Relaxed surfaces of Ni2Sn (P63/mmc)

Miller indices refer to the conventional cell with roughly a = 4.3 Å, c = 5.2 Å. A slab's termination, or an adsorbate's site, needn't be the most stable one. Unless it was free, the lattice is the bulk crystal's, which may come from another functional.

A (21-31) slab (64 Ni and 32 Sn atoms), relaxed in r2SCAN with the first 34 atoms held:
96
Lattice="9.0206 0 0 -0.0642 13.466 0 0 0 25.0223" pbc="T T F"
Sn 4.752 3.022 10.609
Sn 4.72 9.755 10.609
Ni 2.754 1.675 11.056
Ni 2.722 8.408 11.056
Ni 0 1.338 11.168
Ni -0.032 8.071 11.168
Ni 6.266 1.001 11.28
Ni 6.234 7.734 11.28
Sn 4.237 6.387 11.728
Sn 4.204 13.12 11.728
Ni 1.482 6.05 11.84
Ni 1.45 12.783 11.84
Sn 7.748 5.713 11.952
Sn 7.716 12.446 11.952
Ni 5.751 4.365 12.399
Ni 5.719 11.098 12.399
Ni 2.996 4.028 12.511
Ni 2.964 10.761 12.511
Ni 0.242 3.691 12.623
Ni 0.21 10.425 12.623
Sn 7.265 2.344 13.071
Sn 7.233 9.077 13.071
Ni 4.51 2.007 13.183
Ni 4.478 8.74 13.183
Sn 1.756 1.67 13.294
Sn 1.724 8.403 13.294
Ni 8.779 0.323 13.742
Ni 8.747 7.056 13.742
Ni 5.992 6.719 13.854
Ni 5.96 13.452 13.854
Ni 3.238 6.382 13.966
Ni 3.206 13.115 13.966
Sn 1.24 5.034 14.413
Sn 1.208 11.767 14.413
Sn 3.599 4.474 6.892
Sn 3.626 11.132 6.872
Ni 8.75 13.415 7.635
Ni 5.594 5.8 7.822
Ni 5.619 12.515 7.816
Sn 7.799 4.381 8.02
Sn 7.796 11.077 7.99
Ni 1.335 4.676 8.137
Ni 1.352 11.414 8.076
Ni 5.468 3.413 8.316
Ni 5.485 10.086 8.316
Sn 6.975 1.219 8.747
Ni 2.945 2.767 8.708
Ni 2.916 9.468 8.705
Sn 2.041 0.391 8.762
Ni 0.276 2.312 8.81
Sn 6.965 7.884 8.753
Sn 1.931 7.102 8.867
Ni 0.232 9.05 8.868
Ni 4.542 0.756 9.314
Ni 4.488 7.488 9.306
Ni 3.62 11.879 9.322
Ni 3.601 5.144 9.387
Ni 8.733 6.154 9.621
Ni 8.912 12.669 9.819
Ni 6.042 5.413 10.051
Ni 6.003 12.13 10.061
Sn 1.39 10.611 10.442
Ni 7.507 3.32 10.549
Sn 1.356 3.873 10.451
Ni 7.496 10.056 10.527
Ni 7.484 4.734 14.495
Ni 7.473 11.47 14.473
Sn 4.57 4.179 14.58
Sn 4.604 10.917 14.571
Ni 8.978 2.659 14.961
Ni 8.939 9.377 14.971
Ni 6.068 2.121 15.203
Ni 6.248 8.636 15.401
Ni 2.359 9.646 15.636
Ni 1.483 0.568 15.709
Ni 2.34 2.911 15.7
Ni 1.473 7.302 15.717
Ni 5.729 5.74 16.155
Sn 4.029 7.688 16.156
Ni 5.684 12.478 16.212
Sn 8.07 0.105 16.275
Sn 3.983 0.932 16.26
Ni 3.044 5.322 16.317
Sn 8.015 6.906 16.269
Ni 3.015 12.023 16.314
Ni 0.475 4.704 16.707
Ni 0.492 11.377 16.707
Ni 4.609 3.376 16.946
Ni 4.626 10.114 16.885
Sn 7.185 3.713 17.032
Sn 7.181 10.409 17.003
Ni 0.341 2.275 17.207
Ni 0.366 8.99 17.2
Ni 6.23 1.374 17.387
Sn 2.362 10.316 18.13
Sn 2.334 3.658 18.151
